Relaxed structures from a DFT study of these cases:
- W on In's site with added H near the interface of amorphous HfO2 on amorphous In3GaZn2O8
- W on In's site near the interface of amorphous HfO2 on amorphous In3GaZn2O8

They can include metastable forms and reference structures, such as a clean host or a free molecule. Learned potentials proposed many of the starting structures, and made any amorphous part.

A periodic cell (Ga10HHf40In29O160WZn20, charge +2), relaxed in r2SCAN:
261
Lattice="11 0 0 0 11 0 0 0 26.6804" pbc="T T T"
O 4.357 5.726 0.336
In 1.735 9.238 0.28
O 5.084 10.995 0.533
O 3.485 8.245 0.745
Ga 0.837 4.07 0.754
O 10.52 5.386 0.925
In 9.634 1.814 0.962
Zn 5.085 1.87 1.071
O 0.424 7.765 1.142
O 6.998 5.29 1.446
Zn 6.921 7.386 1.435
O 7.435 9.633 1.492
O 8.87 7.331 1.601
In 9.634 9.378 1.815
O 0.59 2.595 1.925
O 0.722 10.181 1.942
In 1.886 0.925 1.992
O 1.949 5.028 2.004
In 4.871 9.488 1.97
In 3.671 6.488 2.117
Zn 7.231 0.403 2.256
In 8.889 5.253 2.332
O 3.573 2.139 2.392
Ga 0.746 6.44 2.42
O 9.247 0.389 2.504
O 6.401 2.247 2.542
Zn 5.932 4.103 2.484
O 9.134 3.183 2.756
O 5.4 7.593 2.784
O 3.147 10.392 2.969
Zn 3.02 3.769 3.262
O 2.136 7.298 3.336
O 4.589 4.999 3.496
O 5.814 10.682 3.555
O 10.531 5.878 3.683
Zn 4.298 0.874 3.784
In 1.582 9.216 3.757
O 10.303 9.062 3.926
Zn 7.768 2.378 3.957
In 10.979 3.378 3.953
O 7.915 5.618 4.231
O 0.682 1.265 4.269
In 9.976 0.09 4.546
In 5.799 6.566 4.655
In 9.279 7.351 4.693
O 1.867 3.809 4.806
O 7.319 8.063 4.942
O 8.046 0.662 4.971
In 6.665 9.923 5.321
O 3.535 1.337 5.444
O 9.795 3.642 5.635
O 7.071 3.058 5.66
Ga 8.098 4.62 5.822
O 3.888 6.869 5.763
O 1.892 9.166 5.837
In 2.632 5.215 6.122
In 1.577 1.314 6.188
O 6.325 5.445 6.322
O 4.777 9.664 6.403
O 10.753 0.039 6.571
O 9.961 7.939 6.582
Ga 3.406 8.413 6.61
Ga 4.273 0.398 6.846
Zn 5.485 3.555 6.792
In 7.644 1.421 6.968
Zn 0.365 9.19 7.027
O 7.487 10.343 7.203
O 0.985 5.515 7.328
O 5.572 1.555 7.385
O 3.793 4.158 7.444
O 8.813 5.32 7.448
In 10.557 3.965 7.64
O 2.732 0.345 7.838
O 0.867 2.297 7.929
Ga 9.216 7.04 7.944
O 9.107 2.312 8.088
Zn 6.516 5.991 8.11
O 2.916 8.074 8.445
In 10.372 0.602 8.571
O 6.353 4.038 8.752
Zn 1.458 6.638 8.788
O 7.606 7.531 8.755
In 6.997 9.629 9.046
O 0.545 9.668 9.01
O 10.523 7.047 9.333
Zn 5.42 1.35 9.382
Zn 2.104 2.05 9.384
In 4.334 4.438 9.462
In 2.736 9.986 9.455
O 5.015 10.412 9.558
O 7.279 1.268 9.696
In 8.029 3.36 9.746
O 5.336 6.37 9.685
O 8.995 10.065 9.698
O 10.054 4.241 9.793
O 3.983 2.456 9.891
O 2.637 5.672 10.113
Ga 10.3 8.813 10.21
O 10.434 1.145 10.549
O 2.286 0.533 10.741
In 3.793 7.323 10.652
Ga 9.776 5.863 10.777
In 6.947 7.002 10.991
O 6.65 9.056 11.149
In 8.478 0.616 11.238
O 1.622 3.02 11.153
O 7.972 5.222 11.162
O 1.427 7.754 11.238
O 9.086 7.612 11.278
O 3.576 9.165 11.41
Ga 5.174 10.139 11.564
In 10.617 2.982 11.657
O 8.523 2.7 11.784
Zn 0.751 0.267 11.864
In 3.557 1.957 11.942
In 2.001 4.862 12.002
O 10.717 9.495 12.036
O 3.988 4.12 12.063
O 5.43 0.907 12.219
O 10.85 5.267 12.178
O 5.204 6.797 12.436
H 1.763 9.914 12.741
Zn 8.05 4.205 12.928
W 1.211 8.307 12.909
In 8.88 8.813 12.991
O 8.006 10.72 13.012
O 10.811 1.386 13.164
Ga 4.966 5.125 13.208
O 2.081 6.526 13.418
O 2.654 1.054 13.598
O 5.168 9.844 13.62
O 6.372 4.134 13.773
O 10.719 7.663 13.826
O 1.169 3.853 13.905
O 7.628 7.585 13.991
Zn 5.756 8.007 13.951
Hf 6.306 0.434 14.237
Zn 3.359 10.39 14.337
O 9.278 4.545 14.373
Hf 0.071 5.537 14.359
O 2.324 8.671 14.462
Hf 1.162 1.976 14.7
Zn 9.765 0.653 14.751
O 4.268 5.304 14.939
O 5.171 1.944 15.094
O 8.028 0.417 15.404
Hf 3.092 6.934 15.399
O 0.471 10.844 15.362
Zn 8.253 6.734 15.575
O 10.408 2.366 15.688
O 4.844 7.962 15.667
Hf 5.787 3.91 15.766
O 1.498 5.764 15.9
O 5.759 10.747 16.136
O 2.42 2.347 16.24
O 10.016 6.004 16.163
O 7.472 2.831 16.343
O 3.054 10.677 16.273
Hf 9.258 3.867 16.404
O 6.894 5.486 16.362
Hf 4.279 1.204 16.849
Hf 1.298 9.759 16.809
O 7.62 7.979 17.026
O 2.359 7.855 17.161
Hf 5.773 8.946 17.192
Hf 7.773 0.959 17.334
O 4.605 3.425 17.321
O 10.739 8.306 17.408
O 0.099 4.129 17.578
Hf 0.599 6.427 17.656
O 9.473 10.732 17.683
Hf 1.991 3.343 17.91
O 8.632 4.714 18.158
O 5.909 1.3 18.286
O 9.188 2.126 18.27
Hf 7.065 6.04 18.342
O 5.275 7.412 18.429
Hf 8.996 8.85 18.367
O 4.473 9.932 18.524
O 7.193 10.068 18.502
O 1.252 10.718 18.531
O 3.327 1.899 18.682
O 2.156 5.204 18.719
O 0.851 2.184 19.137
Hf 10.434 0.616 19.285
O 5.969 4.817 19.31
Hf 5.21 3.017 19.443
Hf 10.029 3.727 19.435
O 10.671 5.917 19.495
O 8.316 7.222 19.494
Hf 3.661 8.199 19.493
O 1.536 7.773 19.759
O 9.994 9.52 20.017
Hf 5.884 10.747 20.039
Hf 2.471 0.728 20.141
O 6.802 2.42 20.489
Hf 1.527 5.816 20.649
O 4.492 1.061 20.738
O 9.776 2.004 20.73
O 8.657 4.551 20.69
O 3.644 6.57 20.674
O 2.702 9.775 20.79
O 5.054 9.055 20.917
O 0.596 0.235 21.039
O 4.29 3.705 21.148
O 0.444 4.043 21.051
Hf 9.288 6.374 21.151
Hf 0.694 9.108 21.219
O 7.309 10.648 21.387
O 2.275 1.975 21.751
O 0.106 7.014 21.872
Hf 7.501 3.465 21.977
Hf 0.279 2.191 22.117
O 8.024 7.628 22.102
Hf 4.409 5.5 22.246
O 6.424 5.189 22.396
O 2.258 5.648 22.541
Hf 3.891 9.158 22.647
Hf 4.147 2.168 22.672
Hf 8.201 9.539 22.687
O 1.958 8.579 22.848
O 10.217 9.41 22.814
O 4.193 0.056 23.138
O 8.885 5.378 23.072
O 6.198 2.36 23.249
O 8.911 2.622 23.283
O 4.801 7.381 23.284
O 4.034 4.058 23.638
O 0.588 0.691 23.743
O 0.443 3.276 23.842
Hf 7.279 6.58 23.812
Hf 1.359 6.867 23.844
O 7.283 8.643 24.287
O 8.617 10.927 24.275
O 3.218 1.85 24.586
Hf 9.721 4.224 24.565
Hf 7.522 1.712 24.693
Hf 10.511 10.251 24.712
O 6.138 0.191 24.937
O 10.946 5.912 24.923
O 3.756 9.206 24.877
O 5.77 5.797 25.003
O 2.813 6.304 25.064
Hf 4.134 0.132 25.286
Hf 1.174 1.897 25.285
O 0.59 8.503 25.259
O 8.046 3.509 25.504
O 8.428 6.238 25.498
Hf 3.862 4.3 25.611
Hf 4.5 7.375 25.602
Hf 7.287 9.887 26.094
O 10.857 0.557 26.23
O 10.598 3.116 26.213
O 9.296 9.145 26.235
O 5.311 3.131 26.34
O 2.174 3.506 26.303
Zn 6.759 4.685 26.318
Hf 10.046 7.115 26.367
O 2.394 0.299 26.53
O 6.047 8.284 26.581
O 7.924 0.959 26.669

A periodic cell (Ga10HHf40In29O160WZn20, charge +4), relaxed in r2SCAN:
261
Lattice="11 0 0 0 11 0 0 0 26.6804" pbc="T T T"
O 7.906 0.945 0
In 1.728 9.22 0.253
O 4.36 5.699 0.35
O 5.08 10.977 0.51
Ga 0.846 4.053 0.731
O 3.467 8.224 0.75
In 9.648 1.802 0.927
O 10.524 5.371 0.928
Zn 5.065 1.851 1.022
O 0.413 7.759 1.154
Zn 6.925 7.375 1.418
O 6.988 5.275 1.455
O 7.426 9.607 1.484
O 8.867 7.31 1.666
In 9.63 9.367 1.783
In 1.892 0.922 1.931
O 0.584 2.588 1.913
In 4.878 9.468 1.94
O 0.717 10.182 1.921
O 1.95 5.008 1.998
In 3.66 6.479 2.115
Zn 7.22 0.41 2.169
In 8.879 5.22 2.32
O 3.567 2.138 2.362
Zn 5.864 4.09 2.423
Ga 0.735 6.409 2.408
O 9.243 0.381 2.457
O 6.365 2.24 2.516
O 9.138 3.171 2.786
O 5.4 7.574 2.779
O 3.151 10.391 2.937
Zn 2.994 3.747 3.244
O 2.119 7.256 3.366
O 4.576 4.983 3.53
O 5.812 10.676 3.526
Zn 4.298 0.872 3.739
O 10.539 5.81 3.685
In 1.586 9.201 3.688
Zn 7.717 2.386 3.904
O 10.304 9.063 3.917
In 10.973 3.404 3.952
O 0.678 1.298 4.25
O 7.94 5.588 4.275
In 9.987 0.109 4.462
In 5.835 6.526 4.615
In 9.272 7.346 4.619
O 1.871 3.795 4.827
O 8.044 0.655 4.896
O 7.315 8.029 4.981
In 6.652 9.901 5.267
O 3.555 1.366 5.416
O 7.082 3.077 5.65
O 9.816 3.595 5.723
O 3.969 6.909 5.772
O 1.895 9.244 5.78
Ga 8.139 4.605 5.866
In 2.713 5.245 6.04
In 1.586 1.308 6.137
O 6.37 5.446 6.375
O 4.799 9.694 6.442
O 10.719 0.066 6.529
O 9.985 7.83 6.539
Ga 3.397 8.466 6.546
Ga 4.297 0.44 6.809
In 7.706 1.399 6.833
Zn 5.504 3.571 6.798
Zn 0.303 9.19 6.89
O 7.498 10.329 7.152
O 5.641 1.536 7.349
O 1.066 5.575 7.254
O 3.847 4.245 7.452
In 10.714 4.033 7.604
O 8.824 5.204 7.593
O 2.778 0.415 7.837
O 0.839 2.282 7.912
Ga 9.277 6.975 7.94
Zn 6.292 6.346 7.959
O 8.87 2.128 8.348
O 2.901 8.133 8.355
In 10.413 0.626 8.546
Zn 1.537 6.702 8.706
O 7.669 7.532 8.703
O 6.27 3.739 8.909
O 0.516 9.686 8.9
In 7.183 9.59 9.012
Zn 5.683 1.84 9.282
O 10.62 7.103 9.312
Zn 2.13 2.071 9.361
In 2.553 10.025 9.386
In 4.291 4.521 9.509
In 8.182 3.766 9.579
O 5.405 6.396 9.647
O 9.086 10.155 9.658
O 3.99 2.484 9.837
O 10.231 4.34 9.751
O 6.611 0.392 10.054
O 2.679 5.842 10.089
Ga 10.347 8.874 10.191
O 4.337 9.539 10.4
O 10.489 1.169 10.549
In 3.889 7.527 10.591
O 2.309 0.577 10.727
Ga 9.899 5.982 10.781
In 6.984 7.024 11.028
In 8.467 0.717 11.103
O 1.678 3.139 11.104
O 8.092 5.308 11.124
O 6.828 9.06 11.133
O 9.141 7.682 11.21
O 1.911 8.085 11.347
O 8.502 2.775 11.534
Ga 5.556 10.417 11.522
In 10.665 3.036 11.559
Zn 0.791 0.324 11.879
In 3.61 2.074 11.885
O 4.054 4.264 11.935
In 2.052 5.005 11.957
O 10.817 9.486 11.974
O 10.924 5.351 12.161
O 5.49 1.131 12.343
O 5.178 6.914 12.369
Zn 8.08 4.177 12.87
In 8.894 8.911 12.909
O 8.029 10.832 12.922
W 1.3 8.379 13.051
O 1.927 10.076 13.117
O 10.909 1.535 13.178
Ga 4.983 5.222 13.173
O 2.175 6.646 13.439
O 5.168 9.935 13.462
O 2.78 1.446 13.648
O 6.404 4.234 13.713
O 10.682 7.674 13.732
O 1.295 4.106 13.879
O 7.627 7.652 13.89
Zn 5.755 8.12 13.905
Hf 6.344 0.512 14.248
Zn 3.434 10.663 14.242
O 9.326 4.556 14.297
Hf 0.034 5.669 14.378
H 0.812 10.524 14.509
Hf 1.266 2.323 14.641
Zn 9.763 0.897 14.698
O 4.281 5.317 14.899
O 1.95 8.491 14.912
O 5.208 1.987 15.11
O 0.316 10.702 15.325
O 8.073 0.463 15.371
Zn 8.2 6.794 15.51
Hf 3.111 6.915 15.525
O 4.832 8.032 15.598
O 10.498 2.467 15.676
Hf 5.81 3.935 15.732
O 1.463 5.811 15.962
O 5.75 10.75 16.072
O 3.014 10.755 16.146
O 9.957 6.024 16.156
O 2.439 2.442 16.262
O 7.509 2.848 16.283
O 6.931 5.498 16.336
Hf 9.254 3.924 16.406
Hf 4.288 1.242 16.845
Hf 1.412 9.622 16.822
O 7.623 8.005 16.981
Hf 5.773 8.969 17.172
Hf 7.794 0.97 17.321
O 4.677 3.445 17.309
O 2.526 7.86 17.37
O 10.795 8.286 17.407
O 0.08 4.155 17.614
O 9.482 10.724 17.649
Hf 0.569 6.388 17.746
Hf 1.967 3.342 17.965
O 5.926 1.305 18.248
O 9.199 2.118 18.242
O 8.609 4.698 18.169
Hf 7.053 6.055 18.332
Hf 9.007 8.847 18.329
O 5.281 7.408 18.374
O 4.452 9.943 18.476
O 7.194 10.068 18.466
O 1.301 10.672 18.492
O 3.347 1.911 18.67
O 2.144 5.204 18.743
O 0.856 2.134 19.121
Hf 10.452 0.579 19.263
O 5.974 4.842 19.332
Hf 5.236 3.025 19.43
Hf 3.611 8.158 19.424
Hf 9.993 3.699 19.455
O 10.631 5.882 19.534
O 8.316 7.226 19.467
O 1.469 7.723 19.761
O 9.999 9.51 19.98
Hf 5.888 10.716 20.028
Hf 2.497 0.683 20.107
O 6.818 2.423 20.472
O 4.505 1.037 20.715
O 9.785 1.954 20.709
O 8.657 4.532 20.719
Hf 1.503 5.79 20.69
O 3.616 6.575 20.668
O 2.701 9.716 20.748
O 5.062 9.041 20.875
O 0.619 0.195 21.009
O 0.459 3.993 21.029
O 4.291 3.687 21.131
Hf 9.256 6.37 21.165
Hf 0.683 9.079 21.214
O 7.318 10.649 21.368
O 2.285 1.935 21.716
O 0.081 6.978 21.897
Hf 7.473 3.455 21.987
Hf 0.296 2.143 22.089
O 7.987 7.627 22.094
Hf 4.403 5.481 22.225
O 6.412 5.181 22.398
O 2.256 5.63 22.557
Hf 3.895 9.118 22.601
Hf 4.144 2.142 22.65
Hf 8.179 9.537 22.682
O 1.951 8.555 22.83
O 10.194 9.398 22.796
O 4.194 0.014 23.108
O 8.865 5.385 23.092
O 6.185 2.339 23.246
O 8.887 2.61 23.277
O 4.805 7.357 23.274
O 4.032 4.038 23.621
O 0.589 0.659 23.72
O 0.439 3.242 23.812
Hf 7.254 6.578 23.814
Hf 1.352 6.857 23.853
O 7.265 8.637 24.287
O 8.607 10.916 24.281
Hf 9.724 4.191 24.539
O 3.214 1.817 24.554
Hf 7.507 1.704 24.695
Hf 10.501 10.235 24.694
O 6.132 0.174 24.924
O 10.93 5.891 24.922
O 3.736 9.173 24.864
O 5.753 5.778 25.005
O 2.803 6.282 25.078
Hf 4.128 0.097 25.249
Hf 1.181 1.879 25.255
O 0.576 8.479 25.251
O 8.063 3.493 25.515
O 8.395 6.257 25.528
Hf 3.873 4.288 25.595
Hf 4.485 7.357 25.598
Hf 7.276 9.866 26.079
O 10.856 0.545 26.208
O 10.612 3.109 26.193
O 9.29 9.122 26.237
O 5.331 3.119 26.314
O 2.189 3.476 26.291
Zn 6.779 4.688 26.307
Hf 10.039 7.088 26.361
O 2.392 0.278 26.505
O 6.026 8.273 26.584

A periodic cell (Ga10HHf40In29O160WZn20, charge +2), relaxed in r2SCAN:
261
Lattice="11 0 0 0 11 0 0 0 26.6804" pbc="T T T"
O 4.36 5.74 0.328
In 1.737 9.247 0.281
O 5.091 0.008 0.523
O 3.492 8.258 0.729
Ga 0.831 4.084 0.754
O 10.508 5.393 0.913
In 9.63 1.827 0.966
Zn 5.092 1.88 1.083
O 0.426 7.772 1.135
O 7.004 5.296 1.432
Zn 6.916 7.387 1.427
O 7.425 9.659 1.485
O 8.864 7.345 1.578
In 9.62 9.393 1.809
O 0.586 2.604 1.918
O 0.706 10.202 1.919
In 1.884 0.943 1.979
O 1.946 5.05 1.988
In 4.873 9.503 1.966
In 3.668 6.502 2.112
Zn 7.226 0.41 2.298
In 8.888 5.265 2.334
O 3.573 2.153 2.392
Ga 0.745 6.453 2.423
O 9.236 0.404 2.505
O 6.416 2.261 2.537
Zn 5.94 4.116 2.483
O 9.135 3.195 2.757
O 5.399 7.605 2.765
O 3.137 10.405 2.937
Zn 3.022 3.786 3.263
O 2.132 7.327 3.319
O 4.593 5.013 3.479
O 5.793 10.695 3.558
O 10.518 5.905 3.675
In 1.556 9.242 3.726
Zn 4.268 0.874 3.794
O 10.279 9.074 3.905
Zn 7.769 2.407 3.972
In 10.975 3.375 3.964
O 7.898 5.623 4.229
O 0.662 1.268 4.274
In 9.95 0.094 4.551
In 5.783 6.582 4.652
In 9.26 7.366 4.686
O 1.851 3.87 4.777
O 7.303 8.083 4.918
O 8.021 0.674 4.977
In 6.643 9.933 5.332
O 3.496 1.343 5.446
O 9.778 3.647 5.634
O 7.056 3.079 5.672
O 3.858 6.896 5.709
Ga 8.083 4.644 5.836
O 1.863 9.254 5.792
In 2.606 5.248 6.129
In 1.542 1.244 6.204
O 6.316 5.488 6.336
O 4.751 9.686 6.38
O 10.71 0.023 6.572
O 9.939 7.948 6.571
Ga 3.364 8.442 6.553
Ga 4.247 0.411 6.845
Zn 5.476 3.578 6.787
In 7.618 1.428 6.98
Zn 0.36 9.174 7.029
O 7.448 10.351 7.224
O 5.545 1.566 7.392
O 3.789 4.182 7.422
O 8.81 5.321 7.45
O 0.989 5.521 7.373
In 10.561 3.97 7.633
O 2.724 0.34 7.865
O 0.846 2.275 7.934
Ga 9.186 7.05 7.933
O 9.087 2.315 8.098
Zn 6.442 6.049 8.129
O 2.828 8.099 8.326
In 10.345 0.593 8.575
O 6.337 4.078 8.745
Zn 1.481 6.673 8.836
O 7.582 7.551 8.762
O 0.518 9.687 9.005
In 6.963 9.646 9.073
Zn 2.137 1.993 9.343
O 10.472 7.048 9.307
Zn 5.374 1.331 9.383
In 4.322 4.47 9.438
In 2.711 9.898 9.462
O 4.941 10.393 9.614
O 7.237 1.262 9.687
In 8.004 3.379 9.727
O 8.982 10.057 9.72
O 10.054 4.244 9.78
O 5.312 6.417 9.756
O 3.975 2.485 9.883
O 2.664 5.66 10.13
Ga 10.328 8.819 10.238
O 10.423 1.127 10.558
O 2.329 0.504 10.73
Ga 9.796 5.892 10.757
In 7.005 7.048 10.985
In 3.826 7.19 11.001
O 1.301 7.694 11.052
In 8.443 0.6 11.219
O 1.626 2.991 11.188
O 8.006 5.246 11.16
O 6.608 9.089 11.171
O 9.135 7.664 11.324
O 3.442 9.116 11.523
In 10.593 2.991 11.552
Ga 5.089 10.115 11.584
O 8.502 2.698 11.758
Zn 0.801 0.299 11.851
In 3.543 1.957 11.929
In 2.01 4.857 11.999
O 4.002 4.091 12.106
O 10.851 9.586 12.102
O 10.851 5.248 12.164
O 5.381 0.892 12.25
O 5.397 6.741 12.505
W 1.288 8.23 12.761
Zn 8.017 4.199 12.899
O 2.639 6.641 13.123
In 9.003 8.865 13.083
O 8.042 10.793 13.058
O 10.84 1.443 13.168
Ga 4.981 5.088 13.248
O 2.56 1.034 13.586
O 5.152 9.828 13.62
O 10.766 7.619 13.75
O 6.382 4.088 13.831
O 1.23 4.003 13.926
O 7.69 7.647 14.039
Zn 5.831 8.026 13.969
Hf 6.275 0.435 14.237
Hf 10.946 5.612 14.307
Zn 3.343 10.387 14.294
O 9.249 4.506 14.37
O 2.234 8.736 14.393
H 0.613 10.246 14.504
Zn 9.629 0.805 14.586
Hf 1.173 2.174 14.629
O 4.273 5.287 14.98
O 5.154 1.938 15.129
Hf 3.133 6.968 15.265
O 0.256 10.612 15.323
O 7.986 0.46 15.44
Zn 8.221 6.745 15.602
O 10.434 2.336 15.663
O 1.446 5.949 15.731
O 4.853 7.97 15.663
Hf 5.774 3.907 15.812
O 5.695 10.709 16.111
O 2.395 2.335 16.226
O 9.975 5.993 16.157
O 2.963 10.69 16.232
O 7.474 2.857 16.389
Hf 9.276 3.858 16.408
O 6.865 5.503 16.387
Hf 4.258 1.157 16.85
Hf 1.339 9.653 16.899
O 2.378 7.881 17.139
O 7.629 7.984 17.056
Hf 5.786 8.942 17.195
O 4.532 3.421 17.343
Hf 7.797 0.983 17.36
O 10.743 8.273 17.44
O 0.16 4.143 17.519
Hf 0.609 6.39 17.603
O 9.499 10.741 17.7
Hf 2.063 3.332 17.909
O 8.671 4.732 18.145
O 9.241 2.154 18.24
O 5.915 1.299 18.27
Hf 7.084 6.044 18.355
O 5.3 7.421 18.448
Hf 9.005 8.859 18.388
O 4.472 9.946 18.508
O 7.204 10.084 18.497
O 1.278 10.675 18.564
O 3.337 1.848 18.679
O 2.172 5.231 18.664
O 0.881 2.184 19.115
Hf 10.461 0.629 19.292
O 5.989 4.793 19.285
Hf 5.221 3.002 19.449
Hf 10.075 3.746 19.42
O 10.701 5.922 19.472
O 8.337 7.228 19.505
Hf 3.698 8.208 19.517
O 1.58 7.799 19.773
O 10.008 9.53 20.031
Hf 5.904 10.759 20.041
Hf 2.491 0.729 20.171
O 6.83 2.412 20.471
Hf 1.556 5.834 20.627
O 4.514 1.073 20.744
O 9.8 2.022 20.712
O 8.686 4.55 20.668
O 3.673 6.551 20.654
O 2.729 9.79 20.818
O 5.075 9.068 20.918
O 0.609 0.247 21.048
O 0.479 4.053 21.029
O 4.306 3.709 21.143
Hf 9.312 6.374 21.152
Hf 0.713 9.117 21.229
O 7.333 10.654 21.375
O 2.288 1.99 21.759
O 0.129 7.021 21.853
Hf 7.525 3.471 21.961
Hf 0.288 2.206 22.125
O 8.049 7.63 22.097
Hf 4.424 5.51 22.252
O 6.442 5.195 22.378
O 2.272 5.663 22.523
Hf 4.164 2.183 22.682
Hf 3.905 9.174 22.663
Hf 8.223 9.542 22.679
O 10.239 9.409 22.816
O 1.974 8.588 22.855
O 4.201 0.076 23.139
O 8.9 5.378 23.052
O 6.217 2.371 23.228
O 8.937 2.63 23.262
O 4.816 7.39 23.271
O 4.048 4.069 23.637
O 0.594 0.709 23.739
O 0.458 3.297 23.837
Hf 7.291 6.588 23.805
Hf 1.369 6.872 23.84
O 7.295 8.653 24.272
O 8.633 10.935 24.253
O 3.23 1.871 24.59
Hf 9.729 4.24 24.564
Hf 7.542 1.714 24.676
Hf 10.521 10.262 24.715
O 6.148 0.206 24.924
O 10.957 5.922 24.919
O 3.778 9.22 24.869
O 5.78 5.806 24.993
O 2.826 6.31 25.048
Hf 4.143 0.149 25.289
Hf 1.178 1.91 25.287
O 0.599 8.513 25.256
O 8.041 3.523 25.473
O 8.444 6.24 25.475
Hf 3.862 4.308 25.613
Hf 4.512 7.383 25.602
Hf 7.291 9.905 26.09
O 10.862 0.571 26.226
O 10.595 3.125 26.204
O 9.298 9.159 26.225
O 5.307 3.143 26.347
O 2.171 3.52 26.302
Zn 6.758 4.683 26.311
Hf 10.05 7.127 26.366
O 2.397 0.31 26.519
O 7.942 0.973 26.64
O 6.062 8.292 26.565
